Relaxed point defects in Sr4Zr2TiO8Se2 (Pc)

Each is one defect in a periodic cell, named by the atoms that it adds and removes. Nearby atoms may have rearranged, and its site needn't be the most stable one. Unless it was free, the lattice is the bulk crystal's, which may come from another functional.

O in place of one Zr atom (O65Se16Sr32Ti8Zr15, charge +2), loosely relaxed in r2SCAN:
136
Lattice="-2.0763 0 11.5705 -1.0381 -11.7162 5.7852 16.2708 0 -0.0614" pbc="T T T"
O 4.213 -0.096 0.927
Sr 14.154 -1.531 1.169
O 11.795 -2.573 1.791
Sr 1.531 -1.463 1.885
Se 6.379 -4.312 2.541
Sr 5.807 -1.414 2.508
O -0.208 -3.086 2.987
Se 8.934 -1.34 3.047
Sr 9.544 -4.323 3.057
O 3.392 -2.664 3.258
Zr 11.621 -7.278 3.575
Zr 11.662 -1.503 3.563
O 3.436 -5.588 3.738
O 13.718 -1.704 3.77
O 13.678 -7.433 3.887
Sr 13.625 -4.397 4.029
O 1.157 -7.228 4.399
Ti -0.763 -7.325 4.458
Ti -0.79 -1.476 4.548
O 1.149 -1.222 4.548
O 11.341 -3.209 4.612
Sr 1.053 -4.461 4.823
O 11.365 -8.992 4.875
Zr 3.092 -7.267 4.916
Zr 3.127 -1.441 5.004
O 11.425 -6.102 5.281
Sr 5.199 -4.382 5.326
O 11.419 -0.315 5.299
Sr 5.007 -10.218 5.4
Se 5.84 -1.478 5.483
Se 5.828 -7.317 5.598
O -0.988 -5.89 5.637
O 15.183 -0.023 5.594
O -0.846 -8.667 5.757
Se 8.295 -4.266 5.758
O -0.922 -2.799 5.832
Se 8.328 -10.286 5.941
Sr 9.093 -7.095 6.055
Sr 9.01 -1.429 6.065
O 2.823 -3.115 6.177
O 2.889 -8.913 6.266
Zr 11.171 -10.359 6.438
Zr 11.03 -4.328 6.401
O 2.631 -5.96 6.519
Sr 13.254 -7.336 6.632
O 13.105 -4.254 6.74
O 2.934 -0.199 6.676
O 13.145 -10.011 6.761
Sr 13.141 -1.468 6.994
O 9.44 -9.249 7.068
O 0.633 -10.548 7.361
Ti -1.326 -10.269 7.414
Ti 14.867 -4.318 7.438
Sr 0.437 -7.158 7.617
O 0.536 -4.423 7.555
O 10.868 -2.579 7.565
Sr 0.55 -1.373 7.68
O 10.276 -5.458 7.821
Zr 2.482 -10.239 7.898
Zr 2.523 -4.276 7.896
Sr 4.036 -7.192 8.052
O 10.966 -11.369 8.245
Se 5.262 -4.436 8.331
Sr 4.756 -1.437 8.287
O 14.663 -11.706 8.456
Se 5.598 -9.938 8.527
O 11.805 -7.667 8.528
O 14.617 -5.85 8.498
O -1.254 -8.903 8.663
O -1.458 -2.952 8.72
Sr 8.369 -4.332 8.799
Se 7.901 -1.404 8.878
O 2.204 -8.54 9.074
O 2.388 -2.595 9.09
Sr 8.788 -10.248 9.163
Se 6.48 -7.87 9.345
Zr 10.635 -1.556 9.342
O 2.389 -5.674 9.472
O 2.477 -11.423 9.571
Sr 11.989 -5.302 9.57
O 12.656 -1.406 9.575
O 12.686 -7.745 9.678
Sr 12.48 -10.18 9.916
Ti -1.821 -7.351 10.328
Ti 14.396 -1.442 10.301
O 0.069 -7.067 10.496
O 10.393 -3.271 10.479
O 0.092 -1.29 10.494
Sr 0.005 -10.315 10.57
Sr -0.177 -4.358 10.56
O 10.231 -9.14 10.755
Zr 2.009 -7.289 10.799
Zr 2.085 -1.415 10.822
Sr 4.123 -4.36 11.131
O 10.354 -0.306 11.133
Se 5.028 -7.358 11.157
Sr 4.132 -10.316 11.278
O 10.554 -6.07 11.335
Se 4.847 -1.41 11.278
O 14.002 -5.931 11.357
O -1.95 -8.721 11.575
Se 7.413 -4.6 11.61
O -1.979 -2.74 11.672
Se 7.338 -10.256 11.816
Sr 8.544 -7.43 11.782
Sr 7.973 -1.601 11.844
O 1.832 -3.14 11.936
O 1.955 -8.999 11.956
Zr 10.087 -10.329 12.314
Zr 10.132 -4.383 12.262
O 2.137 -6.075 12.425
O 12.135 -10.237 12.603
Sr 12.082 -7.444 12.689
O 12.097 -4.079 12.812
O -0.383 -4.636 13.1
Ti -2.316 -10.262 13.198
O -0.373 -10.316 13.154
Ti -2.361 -4.39 13.244
Sr -0.535 -7.289 13.413
O 9.893 -8.603 13.564
Zr 1.577 -4.356 13.646
Zr 1.589 -10.228 13.694
O 9.805 -5.558 14.021
O 9.767 -11.454 14.081
Sr 3.729 -7.261 14.148
Se 4.299 -10.202 14.278
O 13.655 -5.88 14.255
O -2.475 -11.689 14.361
O -2.479 -8.891 14.441
Se 6.9 -7.278 14.566
Sr 7.579 -10.2 14.745
O 1.378 -8.495 14.843
O 1.223 -11.4 15.366
Sr 11.526 -10.249 15.546
Sr -1.083 -10.281 16.3
O 13.058 -11.665 17.158

O in place of one Zr atom (O65Se16Sr32Ti8Zr15, charge -2), loosely relaxed in r2SCAN:
136
Lattice="-2.0763 0 11.5705 -1.0381 -11.7162 5.7852 16.2708 0 -0.0614" pbc="T T T"
O 4.154 -0.148 0.906
Sr 14.089 -1.507 1.137
O 11.831 -2.564 1.796
Sr 1.495 -1.481 1.827
Sr 5.811 -1.357 2.496
Se 6.35 -4.312 2.593
O 15.647 -0.022 2.602
O -0.293 -3.022 2.946
Se 8.971 -1.249 3.058
Sr 9.498 -4.329 3.191
O 3.409 -2.615 3.235
Zr 11.647 -1.467 3.569
O 13.721 -7.567 3.79
O 3.394 -5.564 3.788
O 13.699 -1.749 3.832
Sr 13.631 -4.39 4.038
O 1.118 -7.167 4.445
Ti 15.448 -7.36 4.504
Ti -0.784 -1.439 4.483
O 1.19 -1.138 4.46
O 11.289 -3.22 4.605
O 11.338 -9.084 4.681
Sr 1.031 -4.478 4.809
Zr 3.046 -7.302 4.951
Zr 3.132 -1.425 4.978
O 11.493 -6.148 5.284
O 11.471 -0.329 5.321
Sr 5.135 -10.286 5.383
Sr 5.176 -4.405 5.359
Se 5.77 -7.334 5.473
Se 5.88 -1.508 5.476
O 15.228 -5.891 5.604
O -0.784 -8.705 5.833
O -0.761 -2.733 5.796
Se 8.422 -10.362 5.908
Sr 9.249 -7.444 6.02
Se 8.424 -4.549 6.069
O 2.844 -3.133 6.134
Sr 9.042 -1.54 6.056
O 2.879 -8.972 6.219
Zr 11.131 -10.295 6.417
Zr 11.164 -4.338 6.443
O 13.183 -10.039 6.642
O 2.675 -6.021 6.579
O 13.236 -4.046 6.558
O 2.951 -0.242 6.676
Sr 13.158 -1.422 6.948
Ti 14.915 -10.258 7.315
Sr 12.734 -7.292 7.27
O 0.624 -10.57 7.429
Ti 14.911 -4.288 7.393
O 10.739 -8.693 7.512
O 0.564 -4.456 7.486
O 10.909 -2.579 7.516
Sr 0.573 -1.374 7.642
Sr 0.354 -7.166 7.703
Zr 2.499 -10.238 7.888
Zr 2.546 -4.304 7.895
O 11.06 -5.478 8.038
Se 6.912 -7.809 8.08
O 11.046 -11.445 8.203
Sr 4.092 -7.206 8.206
Se 5.268 -4.434 8.328
Sr 4.765 -1.459 8.259
Se 5.573 -9.931 8.418
O 14.589 -5.713 8.514
O -1.422 -0.029 8.566
O -1.383 -8.954 8.7
O -1.397 -2.92 8.688
Se 7.921 -1.639 8.826
Sr 9.006 -9.878 8.976
O 2.368 -2.606 9.045
O 2.163 -8.55 9.051
Sr 8.84 -4.863 9.115
O 8.099 -7.388 9.328
Zr 10.589 -1.552 9.333
O 2.348 -5.622 9.513
O 12.658 -1.493 9.524
O 2.617 -11.424 9.562
O 12.751 -7.469 9.726
Sr 12.531 -10.083 9.828
Sr 12.375 -4.766 9.955
Ti 14.404 -1.469 10.221
O 0.071 -7.096 10.331
Ti -1.862 -7.335 10.423
Sr -0.009 -10.273 10.544
O 10.402 -3.234 10.514
O 0.11 -1.337 10.501
Sr -0.065 -4.393 10.574
O 10.473 -9.137 10.772
Zr 2.02 -7.308 10.845
Zr 2.097 -1.452 10.815
Sr 4.178 -4.421 11.146
O 10.396 -0.358 11.057
Sr 4.22 -10.268 11.203
Se 4.768 -7.35 11.179
O 10.346 -5.961 11.17
Se 4.822 -1.496 11.248
O 14.123 -11.685 11.286
O 14.141 -5.871 11.505
O -2.005 -2.804 11.564
Se 7.409 -10.294 11.662
O -1.942 -8.715 11.676
Se 7.362 -4.481 11.748
Sr 8.234 -7.386 11.761
Sr 7.993 -1.542 11.818
O 1.838 -9.045 11.933
O 1.866 -3.201 11.921
Zr 10.063 -10.326 12.281
Zr 10.051 -4.385 12.33
Sr 11.867 -7.484 12.394
O 1.826 -6.115 12.496
O 12.122 -10.247 12.725
O 12.096 -4.136 12.658
O -0.374 -10.448 13.135
Ti -2.317 -10.249 13.232
O -0.411 -4.475 13.199
Ti 13.89 -4.4 13.185
O 9.822 -8.55 13.443
Sr -0.574 -7.229 13.472
Zr 1.562 -10.245 13.677
Zr 1.555 -4.345 13.683
O 9.744 -11.455 14.042
Sr 3.692 -7.267 14.028
O 9.865 -5.561 14.036
Se 4.274 -10.214 14.19
O 13.634 -5.808 14.314
O -2.368 -8.96 14.527
Se 6.901 -7.299 14.581
Sr 7.488 -10.297 14.708
O 1.304 -8.507 14.817
Zr 9.608 -7.348 15.144
O 1.261 -11.43 15.367
Sr 11.498 -10.286 15.549
Sr -1.063 -10.346 16.324
O 13.092 -11.702 17.107

O in place of one Zr atom (O65Se16Sr32Ti8Zr15, charge -4), relaxed in r2SCAN:
136
Lattice="-2.0763 0 11.5705 -1.0381 -11.7162 5.7852 16.2708 0 -0.0614" pbc="T T T"
O 3.915 -0.289 0.936
Sr 14.093 -1.449 1.151
O 11.83 -2.569 1.78
Sr 1.549 -1.426 1.862
Sr 5.735 -1.416 2.485
Se 6.337 -4.357 2.565
O 15.711 -0.048 2.622
O -0.259 -3.026 2.974
Se 8.932 -1.397 3.035
Sr 9.544 -4.375 3.134
O 3.405 -2.631 3.253
Zr 11.611 -7.326 3.586
Zr 11.675 -1.5 3.561
O 13.724 -7.519 3.751
O 3.339 -5.564 3.797
O 13.704 -1.785 3.813
Sr 13.61 -4.435 4.05
Ti 15.439 -7.337 4.494
O 1.104 -7.17 4.476
Ti -0.795 -1.457 4.502
O 1.152 -1.219 4.545
O 11.337 -3.242 4.572
O 11.436 -9.116 4.663
Sr 1.033 -4.474 4.8
Zr 3.07 -7.327 4.994
Zr 3.108 -1.449 5.017
O 11.606 -6.104 5.26
O 11.419 -0.321 5.282
Sr 5.195 -10.262 5.394
Sr 5.173 -4.41 5.352
Se 5.745 -7.324 5.482
Se 5.836 -1.499 5.469
O 15.206 -5.87 5.597
O -0.859 -8.691 5.805
O -0.791 -2.754 5.821
Se 8.441 -10.301 5.938
Se 8.422 -4.444 5.918
Sr 9.043 -1.493 6.038
O 2.844 -3.192 6.137
O 2.841 -9.043 6.161
Zr 11.134 -10.27 6.405
Zr 11.151 -4.335 6.413
O 13.205 -10.159 6.622
Sr 9.128 -7.318 6.587
O 2.714 -6.094 6.647
O 13.217 -4.006 6.585
O 2.921 -0.29 6.732
Sr 13.103 -1.415 6.95
Sr 12.807 -7.277 7.211
Ti 14.938 -10.271 7.333
O 0.604 -10.488 7.392
Ti 14.908 -4.288 7.373
O 0.578 -4.49 7.491
O 10.839 -2.599 7.53
O 10.889 -8.738 7.589
Sr 0.408 -7.204 7.683
Sr 0.541 -1.402 7.658
Zr 2.545 -10.25 7.916
Zr 2.559 -4.357 7.911
O 11.044 -5.518 7.953
O 11.04 -11.505 8.158
Sr 4.337 -7.263 8.239
Se 5.303 -4.405 8.331
Sr 4.716 -1.45 8.266
Se 5.254 -10.184 8.38
O 14.719 -0.013 8.434
O 14.583 -5.727 8.47
O -1.402 -8.957 8.694
Se 7.158 -7.951 8.725
O -1.391 -2.944 8.692
Se 7.895 -1.451 8.819
O 8.515 -6.704 8.923
Sr 8.663 -4.419 8.934
Sr 8.847 -10.263 8.991
O 2.213 -8.526 9.032
O 2.377 -2.627 9.033
Zr 10.623 -1.522 9.353
O 2.352 -11.417 9.618
O 2.376 -5.595 9.568
O 12.657 -1.597 9.567
O 12.785 -7.469 9.694
Sr 12.396 -9.95 9.766
Sr 12.304 -4.872 9.911
Ti 14.422 -1.505 10.226
O 0.085 -7.065 10.258
O 0.111 -1.335 10.337
Ti -1.838 -7.329 10.415
Sr -0.024 -10.32 10.53
O 10.358 -3.248 10.481
Sr -0.062 -4.424 10.56
O 10.266 -9.168 10.652
Zr 2.029 -7.326 10.83
Zr 2.073 -1.462 10.809
Sr 4.178 -4.427 11.126
O 10.371 -0.38 11.052
Sr 4.176 -10.278 11.182
O 14.101 -11.697 11.282
Se 4.705 -7.354 11.271
Sr 8.503 -7.399 11.334
O 10.598 -6 11.321
Se 4.796 -1.49 11.264
O 14.173 -0.006 11.294
O 14.151 -5.857 11.48
O -1.928 -2.789 11.608
Se 7.37 -10.297 11.748
O -1.868 -8.691 11.678
Se 7.399 -4.522 11.698
Sr 8.009 -1.528 11.822
O 1.784 -9.073 11.921
O 1.841 -3.22 11.907
Zr 10.062 -10.259 12.275
Zr 10.075 -4.39 12.314
O 12.136 -10.121 12.545
O 1.757 -6.148 12.509
Sr 12.035 -7.411 12.69
O 12.117 -4.038 12.664
O -0.4 -10.503 13.167
Ti -2.332 -10.251 13.181
O -0.417 -4.484 13.203
Ti -2.374 -4.346 13.236
O 9.849 -8.527 13.425
Sr -0.542 -7.203 13.491
Zr 1.543 -10.252 13.691
Zr 1.54 -4.37 13.683
O 9.88 -11.474 14.02
O 9.85 -5.536 14.044
Sr 3.665 -7.288 14.067
Se 4.257 -10.212 14.177
O 13.622 -5.807 14.275
O -2.406 -8.953 14.486
Sr 7.506 -10.207 14.732
Se 6.899 -7.283 14.723
O 1.269 -8.513 14.808
O 1.284 -11.417 15.405
Sr 11.56 -10.233 15.578
Sr -1.047 -10.329 16.335

O in place of one Zr atom (O65Se16Sr32Ti8Zr15, charge -3, atomic moments summing to 0.7 μB), relaxed in r2SCAN:
136
Lattice="-2.0763 0 11.5705 -1.0381 -11.7162 5.7852 16.2708 0 -0.0614" pbc="T T T"
O 3.948 -0.27 0.935
Sr 14.104 -1.49 1.143
O 11.825 -2.537 1.788
Sr 1.531 -1.438 1.839
Sr 5.775 -1.39 2.492
Se 6.352 -4.343 2.592
O 15.663 -0.011 2.622
O -0.283 -3.01 2.939
Se 8.968 -1.229 3.062
Sr 9.502 -4.312 3.175
O 3.404 -2.632 3.248
Zr 11.639 -1.443 3.564
O 13.734 -7.56 3.757
O 3.359 -5.569 3.795
O 13.694 -1.754 3.812
Sr 13.628 -4.387 4.029
O 1.111 -7.163 4.47
Ti -0.795 -1.456 4.489
O 1.159 -1.197 4.509
Ti -0.819 -7.355 4.562
O 11.303 -3.211 4.587
O 11.347 -9.066 4.678
Sr 1.027 -4.483 4.8
Zr 3.051 -7.328 4.978
Zr 3.11 -1.45 5.006
O 11.527 -6.128 5.264
O 11.477 -0.337 5.338
Sr 5.168 -10.28 5.391
Sr 5.158 -4.409 5.359
Se 5.757 -7.338 5.479
Se 5.848 -1.51 5.478
O 15.21 -5.889 5.602
O -0.816 -8.696 5.827
O -0.785 -2.76 5.798
Se 8.411 -10.316 5.923
Sr 9.324 -7.404 5.977
Se 8.434 -4.508 6.032
O 2.831 -3.183 6.136
Sr 9.033 -1.525 6.052
O 2.845 -9.026 6.18
Zr 11.144 -10.282 6.428
Zr 11.171 -4.319 6.427
O 13.192 -10.059 6.633
O 2.703 -6.081 6.625
O 13.233 -4.049 6.551
O 2.926 -0.292 6.724
Sr 13.168 -1.43 6.949
Ti 14.936 -10.245 7.333
Sr 12.764 -7.276 7.27
O 0.603 -10.505 7.428
Ti 14.915 -4.315 7.372
O 10.771 -8.681 7.516
O 0.569 -4.495 7.488
O 10.904 -2.57 7.513
Sr 0.402 -7.203 7.698
Sr 0.565 -1.401 7.652
Zr 2.553 -10.259 7.92
Zr 2.559 -4.349 7.907
Se 7.163 -7.407 7.992
O 11.085 -5.463 8.022
O 11.05 -11.435 8.199
Sr 4.231 -7.265 8.233
Se 5.273 -4.41 8.338
Sr 4.736 -1.456 8.269
Se 5.304 -10.118 8.383
O 14.587 -5.739 8.498
O -1.436 -0.038 8.555
O -1.401 -8.938 8.716
O -1.419 -2.957 8.676
Se 7.918 -1.614 8.832
Sr 8.914 -9.768 8.955
O 2.36 -2.635 9.039
O 2.189 -8.544 9.051
Sr 8.887 -4.842 9.103
Zr 10.595 -1.535 9.334
O 8.242 -7.284 9.419
O 2.364 -5.622 9.549
O 12.657 -1.497 9.516
O 2.409 -11.419 9.622
O 12.756 -7.472 9.736
Sr 12.532 -10.085 9.809
Sr 12.402 -4.753 9.948
Ti 14.408 -1.487 10.217
O 0.085 -7.094 10.321
Ti -1.848 -7.346 10.417
O 0.1 -1.395 10.427
Sr 0.012 -10.31 10.532
O 10.421 -3.219 10.513
Sr -0.057 -4.404 10.565
O 10.48 -9.146 10.752
Zr 2.033 -7.324 10.837
Zr 2.08 -1.475 10.818
Sr 4.172 -4.426 11.143
O 10.384 -0.349 11.054
Sr 4.189 -10.283 11.179
Se 4.778 -7.359 11.21
O 10.379 -5.934 11.179
O 14.101 -11.706 11.291
Se 4.795 -1.492 11.259
O 14.15 -0.009 11.323
O 14.147 -5.875 11.497
O -2.011 -2.817 11.557
Se 7.401 -10.288 11.662
O -1.932 -8.714 11.681
Se 7.365 -4.442 11.73
Sr 8.213 -7.355 11.788
Sr 7.983 -1.504 11.829
O 1.84 -9.069 11.934
O 1.87 -3.238 11.91
Zr 10.062 -10.323 12.268
Sr 11.871 -7.493 12.341
Zr 10.061 -4.361 12.328
O 1.817 -6.145 12.511
O 12.121 -10.225 12.725
O 12.098 -4.119 12.673
O -0.376 -10.472 13.126
Ti -2.315 -10.254 13.235
O -0.408 -4.474 13.184
Ti -2.37 -4.383 13.243
O 9.823 -8.536 13.425
Sr -0.57 -7.227 13.482
Zr 1.552 -10.258 13.689
Zr 1.551 -4.365 13.686
O 9.749 -11.439 14.047
Sr 3.674 -7.287 14.035
O 9.846 -5.546 14.024
Se 4.273 -10.222 14.182
O 13.657 -5.79 14.32
O -2.349 -8.973 14.538
Se 6.895 -7.283 14.576
Sr 7.488 -10.275 14.71
O 1.29 -8.517 14.815
Zr 9.628 -7.339 15.124
O 1.255 -11.435 15.392
Sr 11.519 -10.281 15.555
Sr -1.051 -10.355 16.359

O in place of one Ti atom (O65Se16Sr32Ti7Zr16, charge -4), loosely relaxed in r2SCAN:
136
Lattice="-2.0763 0 11.5705 -1.0381 -11.7162 5.7852 16.2708 0 -0.0614" pbc="T T T"
O 3.926 -0.31 0.97
Sr 14.113 -1.574 1.117
O 11.767 -2.614 1.79
Sr 1.542 -1.53 1.853
Sr 5.71 -1.442 2.5
O 15.703 -0.166 2.526
Se 6.342 -4.4 2.588
O -0.437 -3.029 3.02
Sr 9.504 -4.342 3.129
Se 8.87 -1.39 3.052
O 3.463 -2.646 3.294
Zr 11.607 -1.452 3.567
O 13.662 -7.417 3.724
O 3.322 -5.583 3.818
O 13.603 -1.697 3.842
Sr 13.609 -4.354 3.935
Ti 15.441 -7.283 4.424
Ti -0.79 -1.532 4.432
O 1.104 -7.268 4.536
O 1.148 -1.333 4.516
O 11.256 -3.221 4.637
O 11.348 -9.054 4.707
Sr 1.05 -4.415 4.713
Zr 3.072 -7.333 5.024
Zr 3.102 -1.462 5.02
O 11.448 -6.145 5.292
O 11.302 -0.312 5.289
Sr 5.138 -10.276 5.415
O 15.218 -5.735 5.417
Sr 5.144 -4.404 5.358
O 15.189 -0.018 5.441
Se 5.79 -7.341 5.494
Se 5.824 -1.48 5.5
O -1.024 -8.529 5.837
O -0.866 -2.762 5.823
Se 8.392 -4.443 5.921
Se 8.382 -10.277 5.957
Sr 9.058 -7.354 6.076
O 2.869 -3.206 6.148
Sr 9.02 -1.492 6.066
O 2.873 -9.074 6.169
Zr 11.132 -4.367 6.404
Zr 11.107 -10.274 6.455
O 13.12 -4.03 6.562
O 13.114 -10.135 6.666
O 2.795 -6.136 6.689
O 2.838 -0.318 6.751
Sr 13.15 -1.411 6.896
Sr 13.101 -7.454 7.065
Ti 14.932 -4.308 7.238
O 0.612 -10.486 7.298
Ti 14.949 -10.379 7.262
O 0.599 -4.507 7.46
O 10.803 -8.544 7.61
O 10.787 -2.663 7.593
Sr 0.539 -1.416 7.648
Sr 0.37 -7.257 7.655
Zr 2.536 -10.261 7.922
Zr 2.57 -4.402 7.926
O 14.522 -5.783 8.134
O 10.874 -5.576 8.123
O 10.868 -11.429 8.187
Sr 4.572 -7.26 8.296
Se 5.336 -4.356 8.329
Sr 4.641 -1.465 8.28
Se 5.259 -10.195 8.407
O -1.477 -0.206 8.545
O -1.414 -9.137 8.609
O -1.504 -3.081 8.704
Se 7.82 -7.293 8.837
Sr 8.564 -4.384 8.926
Se 7.848 -1.473 8.854
Sr 8.547 -10.202 8.966
O 2.186 -8.54 9.06
O 2.353 -2.664 9.066
Zr 10.593 -7.314 9.35
Zr 10.57 -1.477 9.334
O 12.584 -1.517 9.506
O 2.301 -11.415 9.63
O 2.55 -5.621 9.567
O 12.474 -7.454 9.675
Sr 12.684 -4.489 9.721
Sr 12.739 -10.001 9.871
O 0.201 -6.635 10.055
Ti 14.397 -1.339 10.137
O 10.397 -3.222 10.515
O 0.074 -1.443 10.458
Sr -0.046 -10.258 10.577
O 10.336 -9.079 10.559
Sr -0.157 -4.246 10.626
Zr 2.023 -7.319 10.814
Zr 2.067 -1.473 10.834
O -0.025 -7.766 10.95
O 10.312 -6.1 11.077
Sr 4.171 -4.419 11.136
O 10.304 -0.31 11.076
Sr 4.141 -10.269 11.206
Se 4.769 -7.361 11.297
Se 4.79 -1.485 11.284
O 14.048 -5.445 11.547
O 14.146 -2.625 11.532
Se 7.323 -10.273 11.726
Se 7.331 -4.42 11.683
O 14.024 -8.945 11.841
Sr 8.003 -7.343 11.853
O 1.878 -3.24 11.948
Sr 7.948 -1.483 11.851
O 1.979 -9.13 12.018
Zr 10.045 -10.263 12.262
Zr 10.031 -4.374 12.251
Sr 12.262 -7.26 12.382
O 1.753 -6.147 12.532
O 11.993 -10.429 12.751
O 11.97 -4.203 12.8
Ti 13.892 -4.463 13.084
Ti -2.368 -10.199 13.198
O -0.418 -10.417 13.281
O -0.43 -4.287 13.297
O 9.787 -8.532 13.396
Sr -0.544 -7.327 13.378
Zr 1.562 -10.262 13.698
Zr 1.554 -4.392 13.695
O 9.645 -11.438 13.984
O 9.686 -5.557 13.96
Sr 3.581 -7.341 14.051
Se 4.276 -10.264 14.23
O -2.555 -5.94 14.275
O -2.542 -9.039 14.633
Se 6.83 -7.294 14.638
Sr 7.456 -10.242 14.742
O 1.295 -8.532 14.845
Zr 9.568 -7.311 15.114
O 1.262 -11.461 15.434
Sr 11.509 -10.178 15.505
Sr -1.012 -10.277 16.29
O 13.082 -11.558 16.971

Se in place of one Sr atom (O64Se17Sr31Ti8Zr16, charge +2), relaxed in r2SCAN:
136
Lattice="-2.0763 0 11.5705 -1.0381 -11.7162 5.7852 16.2708 0 -0.0614" pbc="T T T"
O 3.873 -0.251 0.901
Sr 14.109 -1.491 1.167
O 11.849 -2.696 1.834
Sr 1.566 -1.426 1.889
Sr 5.713 -1.431 2.493
Se 6.346 -4.369 2.599
O 15.682 -0.014 2.671
O -0.436 -3.059 2.897
Se 8.903 -1.407 3.046
Sr 9.551 -4.326 3.128
O 3.367 -2.688 3.296
Zr 11.655 -7.332 3.631
Zr 11.613 -1.47 3.575
O 13.682 -7.58 3.7
O 3.5 -5.676 3.787
O 13.643 -1.661 3.808
Sr 13.564 -4.367 4.045
Ti 15.41 -7.32 4.439
O 1.084 -7.084 4.542
Ti 15.447 -1.449 4.465
O 1.103 -1.316 4.528
O 11.419 -9.079 4.705
O 11.265 -3.178 4.731
Sr 0.99 -4.367 4.764
Zr 2.957 -7.313 4.988
Zr 3.093 -1.458 5.028
O 11.717 -6.036 5.228
O 11.452 -0.212 5.235
Sr 5.074 -10.293 5.365
Sr 5.088 -4.396 5.37
Se 6.01 -7.342 5.539
O 15.075 -5.869 5.525
Se 5.819 -1.515 5.487
O -0.937 -8.649 5.779
O -0.899 -2.79 5.805
Se 8.323 -7.36 5.932
Se 8.417 -4.717 5.92
Se 8.368 -10.037 5.953
Sr 8.991 -1.551 6.048
O 2.884 -9.022 6.159
O 2.826 -3.192 6.153
Zr 11.15 -10.205 6.458
Zr 11.173 -4.421 6.475
O 13.171 -10.146 6.652
O 2.975 -6.111 6.656
O 13.159 -4.071 6.741
O 2.853 -0.266 6.709
Sr 13.076 -1.449 6.943
Sr 13.137 -7.362 6.976
O 0.59 -10.378 7.417
Ti -1.326 -10.273 7.424
O 0.604 -4.611 7.374
Ti -1.313 -4.36 7.428
O 10.718 -2.708 7.593
O 11.006 -8.622 7.737
Sr 0.5 -7.273 7.691
Sr 0.537 -1.377 7.68
Zr 2.584 -10.249 7.927
Zr 2.585 -4.377 7.906
O 10.853 -11.495 8.099
O 11.013 -5.6 8.169
Sr 4.579 -7.281 8.309
Sr 4.695 -1.426 8.278
Se 5.295 -10.195 8.365
O 14.625 -5.836 8.443
Se 5.309 -4.358 8.362
Se 7.912 -7.285 8.59
O -1.487 -8.917 8.678
O -1.369 -3.054 8.722
Se 7.882 -1.406 8.847
Sr 8.535 -10.23 8.982
O 2.327 -8.517 9.049
Sr 8.559 -4.331 8.953
O 2.321 -2.683 9.059
Zr 10.624 -7.321 9.319
Zr 10.59 -1.482 9.351
O 2.318 -11.446 9.592
O 2.346 -5.617 9.558
O 12.631 -1.682 9.562
O 12.621 -7.468 9.701
Sr 12.524 -10.206 9.827
Sr 12.609 -4.37 9.851
Ti -1.832 -7.326 10.337
O 0.082 -7.188 10.28
Ti -1.841 -1.503 10.318
O 0.071 -1.329 10.337
O 10.239 -9 10.521
O 10.323 -3.198 10.5
Sr 0.007 -10.301 10.565
Sr 0.038 -4.46 10.58
Zr 2.063 -7.33 10.799
Zr 2.063 -1.478 10.809
O 10.28 -6.128 11.009
O 10.311 -0.264 11.026
Sr 4.172 -10.281 11.18
Sr 4.168 -4.41 11.16
O 14.09 -11.703 11.329
Se 4.801 -7.347 11.298
Se 4.782 -1.461 11.275
O 14.134 -0.039 11.349
O 14.187 -5.861 11.378
O -1.924 -8.662 11.601
O -1.97 -2.838 11.587
Se 7.36 -10.317 11.739
Se 7.357 -4.43 11.708
Sr 8.002 -7.366 11.83
Sr 8.005 -1.453 11.855
O 1.815 -9.038 11.962
O 1.822 -3.198 11.96
Zr 10.054 -4.393 12.236
Zr 10.064 -10.224 12.26
O 12.096 -9.985 12.502
O 1.76 -6.116 12.453
O 12.092 -4.274 12.467
Sr 12.005 -7.318 12.693
Ti 13.897 -4.404 13.146
O -0.436 -10.407 13.185
Ti -2.354 -10.216 13.203
O -0.443 -4.533 13.28
O 9.667 -8.523 13.411
Sr -0.524 -7.255 13.416
Zr 1.548 -10.254 13.693
Zr 1.558 -4.377 13.696
O 9.91 -11.474 13.926
O 9.808 -5.642 13.908
Sr 3.513 -7.276 14.026
O 13.605 -11.692 14.225
Se 4.253 -10.19 14.195
O 13.587 -5.87 14.231
O -2.408 -8.907 14.495
Sr 7.543 -10.224 14.735
O 1.322 -8.527 14.884
Se 6.784 -7.281 14.89
O 1.247 -11.457 15.37
Sr 11.576 -10.249 15.604
Sr -1.036 -10.369 16.356
